Relaxed structures: Si0.9375Ge0.0625/Si0.3125Ge0.6875 on Si(001)

Each layer is strained to the substrate's lattice, and an alloy is one quasirandom cell.

A superlattice of the two layers (Ge36Si60), relaxed in r2SCAN:
96
Lattice="7.682 0 0 0 7.682 0 0 0 33.3988" pbc="T T T"
Si 0 0.004 0.726
Si 3.842 0.023 0.688
Si 0.003 3.838 0.712
Si 3.838 3.817 0.679
Si 1.929 3.837 2.047
Si 5.753 3.837 2.047
Si 1.931 0.004 2.059
Si 5.751 0.004 2.06
Si 1.924 1.927 3.411
Si 5.758 1.923 3.416
Si 1.926 5.755 3.404
Si 5.755 5.759 3.41
Si 0.004 1.926 4.762
Si 3.837 1.925 4.773
Si 0.003 5.757 4.761
Si 3.837 5.757 4.771
Si 0.024 0.003 6.105
Si 3.817 0 6.116
Si 0.001 3.838 6.128
Si 3.84 3.841 6.138
Si 1.916 0.004 7.49
Ge 5.766 0.003 7.491
Si 1.916 3.838 7.491
Si 5.766 3.837 7.492
Si 1.898 5.761 8.838
Si 1.92 1.922 8.859
Si 5.761 1.945 8.879
Si 5.785 5.737 8.859
Si 0.003 1.925 10.224
Si 3.837 1.925 10.229
Si 0.004 5.757 10.222
Ge 3.838 5.757 10.229
Si 0 0 11.575
Si 3.841 0.024 11.605
Si 0.003 3.841 11.586
Si 3.838 3.817 11.615
Si 1.912 0.004 12.944
Si 5.771 0.004 12.945
Si 1.911 3.837 12.954
Si 5.771 3.837 12.955
Si 1.908 1.919 14.305
Si 5.774 1.915 14.311
Si 1.908 5.763 14.3
Si 5.775 5.767 14.306
Si 3.838 1.917 15.634
Si 3.838 5.767 15.632
Si 0.004 1.915 15.682
Si 0.004 5.766 15.686
Ge 3.814 0 17.04
Si 0.001 3.834 17.029
Ge 3.842 3.841 17.025
Si 0.024 0.007 17.052
Si 1.898 0.008 18.448
Ge 5.783 0.006 18.451
Ge 1.892 3.833 18.456
Ge 5.791 3.835 18.458
Ge 1.935 1.889 19.898
Ge 5.744 1.916 19.923
Ge 1.908 5.793 19.863
Ge 5.774 5.765 19.897
Si 3.834 1.916 21.323
Ge 0.011 5.793 21.348
Ge 3.83 5.764 21.318
Ge 0.004 1.89 21.361
Ge 3.829 3.812 22.748
Ge 3.835 0.027 22.752
Ge 0.009 3.85 22.77
Si 0.006 7.674 22.775
Ge 1.894 0.002 24.207
Ge 1.92 3.838 24.232
Ge 5.759 3.865 24.206
Ge 5.787 7.658 24.181
Si 1.885 1.914 25.62
Ge 5.802 1.911 25.626
Si 1.936 5.767 25.614
Si 5.746 5.772 25.619
Si 0.032 1.915 27.043
Ge 3.811 1.91 26.991
Ge 0.004 5.766 27.02
Si 3.837 5.774 26.969
Si 0.03 0.023 28.427
Si 0.007 3.817 28.401
Ge 3.838 3.874 28.389
Ge 3.81 7.651 28.421
Si 1.898 0 29.829
Ge 5.785 0.005 29.819
Ge 1.898 3.842 29.826
Ge 5.787 3.836 29.816
Ge 1.945 1.894 31.264
Ge 5.736 1.921 31.285
Ge 1.907 5.788 31.25
Ge 5.775 5.761 31.263
Ge 0.004 1.916 32.715
Si 3.836 1.916 32.704
Ge 0.003 5.767 32.729
Ge 3.839 5.765 32.698
